Relaxed structures from a DFT study of AlH(CH3)2Cl adsorbed on Al-terminated γ-TiAl(110)

They can include metastable forms and reference structures, such as a clean host or a free molecule. Learned potentials proposed many of the starting structures, and made any amorphous part.

A slab (Al49C2ClH7Ti36), relaxed in rev-vdW-DF2 with the first 48 atoms held:
95
Lattice="12.1905 0 0 -4.0635 11.2331 0 0 0 27.5" pbc="T T F"
Al 0 1.404 6
Al 4.064 1.404 6
Al 8.127 1.404 6
Al 0 4.212 6
Al 4.064 4.212 6
Al 8.127 4.212 6
Al 0 7.021 6
Al 4.064 7.021 6
Al 8.127 7.021 6
Al 0 9.829 6
Al 4.064 9.829 6
Al 8.127 9.829 6
Ti 2.032 0 7.404
Ti 6.095 0 7.404
Ti 10.159 0 7.404
Ti 2.032 2.808 7.404
Ti 6.095 2.808 7.404
Ti 10.159 2.808 7.404
Ti -2.032 5.617 7.404
Ti 2.032 5.617 7.404
Ti 6.095 5.617 7.404
Ti -2.032 8.425 7.404
Ti 2.032 8.425 7.404
Ti 6.095 8.425 7.404
Al 0 1.404 8.808
Al 4.064 1.404 8.808
Al 8.127 1.404 8.808
Al 0 4.212 8.808
Al 4.064 4.212 8.808
Al 8.127 4.212 8.808
Al 0 7.021 8.808
Al 4.064 7.021 8.808
Al 8.127 7.021 8.808
Al 0 9.829 8.808
Al 4.064 9.829 8.808
Al 8.127 9.829 8.808
Ti 2.032 0 10.212
Ti 6.095 0 10.212
Ti 10.159 0 10.212
Ti 2.032 2.808 10.212
Ti 6.095 2.808 10.212
Ti 10.159 2.808 10.212
Ti -2.032 5.617 10.212
Ti 2.032 5.617 10.212
Ti 6.095 5.617 10.212
Ti -2.032 8.425 10.212
Ti 2.032 8.425 10.212
Ti 6.095 8.425 10.212
Al -0.003 1.398 11.615
Al 8.129 1.383 11.625
Al -0.014 4.22 11.614
Al 8.15 4.201 11.61
Al -0.003 7.026 11.627
Al 8.147 7.03 11.612
Al 4.05 9.795 11.643
Al 8.13 9.837 11.622
Al 0.009 9.852 11.623
Al 4.064 1.439 11.652
Al 4.053 4.227 11.669
Al 4.044 6.991 11.668
Ti 2.033 0.053 13.035
Ti 10.172 2.781 12.999
Ti -2.021 5.615 12.995
Ti 6.141 8.39 13.045
Ti -2.023 8.47 13.003
Ti 6.076 11.191 13.024
Ti 6.188 2.826 13.059
Ti 1.928 2.87 13.097
Ti 6.247 5.604 13.061
Ti 1.987 8.384 13.1
Ti 2.04 11.232 13.057
Ti 1.845 5.605 13.226
Al -0.054 1.359 14.33
Al 4.064 1.478 14.35
Al 4.168 4.232 14.327
Al 4.167 6.974 14.336
Al 8.148 9.833 14.343
Al -0.03 9.893 14.329
Al 8.167 1.382 14.362
H 1.547 4.193 14.433
Al 8.236 4.201 14.383
Al 8.219 7.034 14.369
Al 4.07 9.781 14.37
Al -0.224 7.085 14.489
Al -0.33 4.186 14.793
Al 1.958 6.226 15.857
C -0.361 3.927 16.778
Cl 0.237 7.528 16.832
H -1.138 3.174 16.992
H 0.591 3.539 17.177
H 3.3 4.559 17.319
H -0.623 4.838 17.338
C 2.807 5.529 17.493
H 3.58 6.231 17.849
H 2.066 5.406 18.296

A slab (Al49C2ClH7Ti36), relaxed in rev-vdW-DF2 with the first 48 atoms held:
95
Lattice="12.1905 0 0 -4.0635 11.2331 0 0 0 27.5" pbc="T T F"
Al 0 1.404 6
Al 4.064 1.404 6
Al 8.127 1.404 6
Al 0 4.212 6
Al 4.064 4.212 6
Al 8.127 4.212 6
Al 0 7.021 6
Al 4.064 7.021 6
Al 8.127 7.021 6
Al 0 9.829 6
Al 4.064 9.829 6
Al 8.127 9.829 6
Ti 2.032 0 7.404
Ti 6.095 0 7.404
Ti 10.159 0 7.404
Ti 2.032 2.808 7.404
Ti 6.095 2.808 7.404
Ti 10.159 2.808 7.404
Ti -2.032 5.617 7.404
Ti 2.032 5.617 7.404
Ti 6.095 5.617 7.404
Ti -2.032 8.425 7.404
Ti 2.032 8.425 7.404
Ti 6.095 8.425 7.404
Al 0 1.404 8.808
Al 4.064 1.404 8.808
Al 8.127 1.404 8.808
Al 0 4.212 8.808
Al 4.064 4.212 8.808
Al 8.127 4.212 8.808
Al 0 7.021 8.808
Al 4.064 7.021 8.808
Al 8.127 7.021 8.808
Al 0 9.829 8.808
Al 4.064 9.829 8.808
Al 8.127 9.829 8.808
Ti 2.032 0 10.212
Ti 6.095 0 10.212
Ti 10.159 0 10.212
Ti 2.032 2.808 10.212
Ti 6.095 2.808 10.212
Ti 10.159 2.808 10.212
Ti -2.032 5.617 10.212
Ti 2.032 5.617 10.212
Ti 6.095 5.617 10.212
Ti -2.032 8.425 10.212
Ti 2.032 8.425 10.212
Ti 6.095 8.425 10.212
Al -0.001 1.398 11.635
Al 4.064 1.41 11.625
Al 8.124 1.409 11.628
Al -0.001 4.213 11.638
Al 4.067 4.217 11.625
Al 8.124 4.221 11.63
Al 0.004 7.007 11.638
Al 4.074 7.027 11.645
Al 0.007 9.824 11.625
Al 4.051 9.824 11.624
Al 8.127 9.821 11.641
Al 8.116 7.037 11.661
Ti 6.084 0.013 13.024
Ti 2.031 2.802 13.038
Ti 6.089 2.827 13.027
Ti 10.164 2.8 13.045
Ti 2.035 8.407 13.043
Ti -1.992 11.228 13.036
Ti 6.07 11.226 13.025
Ti 2.063 5.614 13.061
Ti 6.094 5.645 13.071
Ti 10.138 5.625 13.072
Ti -1.984 8.412 13.056
Ti 6.057 8.443 13.165
Al 0.005 1.38 14.345
Al 4.074 1.408 14.349
Al 8.102 1.408 14.347
Al 4.063 4.193 14.343
Al 8.113 4.192 14.338
Al 8.215 9.843 14.329
H 5.781 9.887 14.335
Al 0.004 4.207 14.362
Al 0.02 7.006 14.382
Al 0.02 9.825 14.362
Al 3.913 9.857 14.386
Al 3.982 7.017 14.531
Al 8.223 7.028 14.548
Al 6.295 8.019 15.99
H 8.819 6.259 16.572
C 7.989 6.956 16.783
Cl 4.464 6.792 16.87
H 5.341 10.178 17.091
C 6.237 9.552 17.241
H 7.112 10.218 17.154
H 7.312 6.352 17.415
H 8.426 7.763 17.391
H 6.203 9.174 18.277

A slab (Al49C2ClH7Ti36), relaxed in rev-vdW-DF2 with the first 48 atoms held:
95
Lattice="12.1905 0 0 -4.0635 11.2331 0 0 0 27.5" pbc="T T F"
Al 0 1.404 6
Al 4.064 1.404 6
Al 8.127 1.404 6
Al 0 4.212 6
Al 4.064 4.212 6
Al 8.127 4.212 6
Al 0 7.021 6
Al 4.064 7.021 6
Al 8.127 7.021 6
Al 0 9.829 6
Al 4.064 9.829 6
Al 8.127 9.829 6
Ti 2.032 0 7.404
Ti 6.095 0 7.404
Ti 10.159 0 7.404
Ti 2.032 2.808 7.404
Ti 6.095 2.808 7.404
Ti 10.159 2.808 7.404
Ti -2.032 5.617 7.404
Ti 2.032 5.617 7.404
Ti 6.095 5.617 7.404
Ti -2.032 8.425 7.404
Ti 2.032 8.425 7.404
Ti 6.095 8.425 7.404
Al 0 1.404 8.808
Al 4.064 1.404 8.808
Al 8.127 1.404 8.808
Al 0 4.212 8.808
Al 4.064 4.212 8.808
Al 8.127 4.212 8.808
Al 0 7.021 8.808
Al 4.064 7.021 8.808
Al 8.127 7.021 8.808
Al 0 9.829 8.808
Al 4.064 9.829 8.808
Al 8.127 9.829 8.808
Ti 2.032 0 10.212
Ti 6.095 0 10.212
Ti 10.159 0 10.212
Ti 2.032 2.808 10.212
Ti 6.095 2.808 10.212
Ti 10.159 2.808 10.212
Ti -2.032 5.617 10.212
Ti 2.032 5.617 10.212
Ti 6.095 5.617 10.212
Ti -2.032 8.425 10.212
Ti 2.032 8.425 10.212
Ti 6.095 8.425 10.212
Al 0.007 1.399 11.624
Al 4.051 1.399 11.624
Al 8.127 1.396 11.64
Al 0.001 4.218 11.625
Al 4.061 4.218 11.628
Al 8.126 4.206 11.635
Al 0.003 7.026 11.625
Al 4.061 7.029 11.63
Al 8.126 7.021 11.638
Al 0.01 9.835 11.645
Al 8.13 9.816 11.638
Al 4.053 9.846 11.662
Ti 2.021 2.821 13.024
Ti 6.07 2.801 13.025
Ti 10.199 2.803 13.036
Ti 2.025 5.635 13.027
Ti 6.1 5.609 13.045
Ti 10.158 5.61 13.038
Ti -2.029 11.215 13.043
Ti -2 8.422 13.061
Ti 6.074 8.433 13.072
Ti 2.031 8.453 13.072
Ti 6.143 11.22 13.056
Ti 6.057 0.018 13.166
Al 8.215 1.418 14.329
H 5.781 1.462 14.335
Al 0.011 4.216 14.349
Al 4.038 4.216 14.347
Al 8.133 4.188 14.345
Al -0.001 7.001 14.343
Al 4.049 7 14.338
Al 0.019 1.4 14.362
Al 3.913 1.432 14.386
Al 8.131 7.016 14.362
Al 8.147 9.814 14.382
Al -0.082 9.825 14.53
Al 4.161 9.836 14.552
Al 2.23 10.828 15.986
H 4.733 9.037 16.585
C 3.931 9.77 16.781
Cl 0.4 9.602 16.871
H 5.337 1.739 17.112
H 7.108 1.799 17.142
C 6.242 1.123 17.244
H 3.237 9.206 17.433
H 4.395 10.579 17.365
H 6.233 0.742 18.279

A slab (Al49C2ClH7Ti36), relaxed in rev-vdW-DF2 with the first 48 atoms held:
95
Lattice="12.1905 0 0 -4.0635 11.2331 0 0 0 27.5" pbc="T T F"
Al 0 1.404 6
Al 4.064 1.404 6
Al 8.127 1.404 6
Al 0 4.212 6
Al 4.064 4.212 6
Al 8.127 4.212 6
Al 0 7.021 6
Al 4.064 7.021 6
Al 8.127 7.021 6
Al 0 9.829 6
Al 4.064 9.829 6
Al 8.127 9.829 6
Ti 2.032 0 7.404
Ti 6.095 0 7.404
Ti 10.159 0 7.404
Ti 2.032 2.808 7.404
Ti 6.095 2.808 7.404
Ti 10.159 2.808 7.404
Ti -2.032 5.617 7.404
Ti 2.032 5.617 7.404
Ti 6.095 5.617 7.404
Ti -2.032 8.425 7.404
Ti 2.032 8.425 7.404
Ti 6.095 8.425 7.404
Al 0 1.404 8.808
Al 4.064 1.404 8.808
Al 8.127 1.404 8.808
Al 0 4.212 8.808
Al 4.064 4.212 8.808
Al 8.127 4.212 8.808
Al 0 7.021 8.808
Al 4.064 7.021 8.808
Al 8.127 7.021 8.808
Al 0 9.829 8.808
Al 4.064 9.829 8.808
Al 8.127 9.829 8.808
Ti 2.032 0 10.212
Ti 6.095 0 10.212
Ti 10.159 0 10.212
Ti 2.032 2.808 10.212
Ti 6.095 2.808 10.212
Ti 10.159 2.808 10.212
Ti -2.032 5.617 10.212
Ti 2.032 5.617 10.212
Ti 6.095 5.617 10.212
Ti -2.032 8.425 10.212
Ti 2.032 8.425 10.212
Ti 6.095 8.425 10.212
Al -0.002 1.4 11.638
Al 4.062 1.392 11.637
Al 8.13 1.416 11.627
Al 0.003 4.219 11.639
Al 4.06 4.201 11.626
Al 8.127 4.224 11.637
Al 0.008 7.026 11.647
Al 4.063 7.015 11.625
Al 8.12 7.025 11.646
Al 0.007 9.823 11.646
Al 4.065 9.835 11.623
Al 8.12 9.823 11.646
Ti 10.137 0.004 13.043
Ti 2.025 2.794 13.043
Ti 6.093 2.808 13.032
Ti 10.168 2.824 13.044
Ti 2.063 5.616 13.048
Ti 6.059 5.617 13.045
Ti 2.06 11.232 13.043
Ti -2.028 5.634 13.068
Ti -2.033 8.424 13.084
Ti 2.092 8.424 13.058
Ti 6.042 8.425 13.052
Ti -2.036 11.214 13.068
Al 8.129 1.432 14.349
Al 4.06 4.18 14.35
Al -0.012 1.398 14.369
Al 4.074 1.389 14.363
Al 0.015 4.221 14.369
Al 8.114 4.226 14.361
Al 0.047 7.027 14.379
Al 8.077 7.024 14.381
Al 0.047 9.823 14.382
Al 8.077 9.821 14.385
Al 4.062 7 14.531
Al 4.064 9.858 14.531
H 4.122 9.905 16.257
Cl 4.129 6.936 16.932
H 1.183 8.754 17.091
Al 3.67 9.079 17.681
C 1.729 9.241 17.916
H 1.414 10.298 17.944
H 6.057 9.389 18.601
H 1.393 8.773 18.855
C 5.042 9.532 19.004
H 4.956 10.583 19.323
H 4.954 8.908 19.908

A slab (Al49C2ClH7Ti36), relaxed in rev-vdW-DF2 with the first 48 atoms held:
95
Lattice="12.1905 0 0 -4.0635 11.2331 0 0 0 27.5" pbc="T T F"
Al 0 1.404 6
Al 4.064 1.404 6
Al 8.127 1.404 6
Al 0 4.212 6
Al 4.064 4.212 6
Al 8.127 4.212 6
Al 0 7.021 6
Al 4.064 7.021 6
Al 8.127 7.021 6
Al 0 9.829 6
Al 4.064 9.829 6
Al 8.127 9.829 6
Ti 2.032 0 7.404
Ti 6.095 0 7.404
Ti 10.159 0 7.404
Ti 2.032 2.808 7.404
Ti 6.095 2.808 7.404
Ti 10.159 2.808 7.404
Ti -2.032 5.617 7.404
Ti 2.032 5.617 7.404
Ti 6.095 5.617 7.404
Ti -2.032 8.425 7.404
Ti 2.032 8.425 7.404
Ti 6.095 8.425 7.404
Al 0 1.404 8.808
Al 4.064 1.404 8.808
Al 8.127 1.404 8.808
Al 0 4.212 8.808
Al 4.064 4.212 8.808
Al 8.127 4.212 8.808
Al 0 7.021 8.808
Al 4.064 7.021 8.808
Al 8.127 7.021 8.808
Al 0 9.829 8.808
Al 4.064 9.829 8.808
Al 8.127 9.829 8.808
Ti 2.032 0 10.212
Ti 6.095 0 10.212
Ti 10.159 0 10.212
Ti 2.032 2.808 10.212
Ti 6.095 2.808 10.212
Ti 10.159 2.808 10.212
Ti -2.032 5.617 10.212
Ti 2.032 5.617 10.212
Ti 6.095 5.617 10.212
Ti -2.032 8.425 10.212
Ti 2.032 8.425 10.212
Ti 6.095 8.425 10.212
Al 0.001 1.396 11.624
Al 4.06 1.401 11.623
Al 8.129 1.425 11.649
Al 0.007 4.219 11.63
Al 4.056 4.22 11.635
Al 0.005 7.017 11.63
Al 4.06 7.015 11.63
Al 8.126 7.008 11.642
Al -0.001 9.827 11.63
Al 4.069 9.84 11.629
Al 8.122 9.819 11.636
Al 8.127 4.2 11.66
Ti 6.101 0.018 13.038
Ti 10.154 0.009 13.047
Ti 2.027 2.799 12.996
Ti 2.045 8.441 13
Ti -2.034 11.211 13.03
Ti 6.008 2.828 13.095
Ti 10.251 2.823 13.097
Ti -2.006 5.595 13.068
Ti 2.028 5.609 13.105
Ti 6.078 5.597 13.069
Ti -2.034 8.405 13.053
Ti 6.084 8.414 13.051
Al 0.025 1.375 14.349
Al 4.036 1.381 14.347
H 1.954 4.173 14.289
Al 0.002 7.041 14.338
Al 4.067 7.036 14.34
Al 0.011 9.819 14.346
Al 8.128 1.436 14.354
Al 8.131 4.196 14.374
Al 8.125 6.997 14.364
Al 4.054 9.841 14.358
Al 8.125 9.813 14.354
Al -0.081 4.223 14.615
Al 4.133 4.225 14.584
Al 2.032 5.454 15.888
C 0.46 4.191 16.748
H -0.644 4.229 16.831
C 3.543 4.176 16.75
H 4.649 4.173 16.787
H 0.778 3.164 16.976
H 3.201 3.151 16.955
Cl 2.027 7.157 17.273
H 0.746 4.827 17.61
H 3.313 4.792 17.643
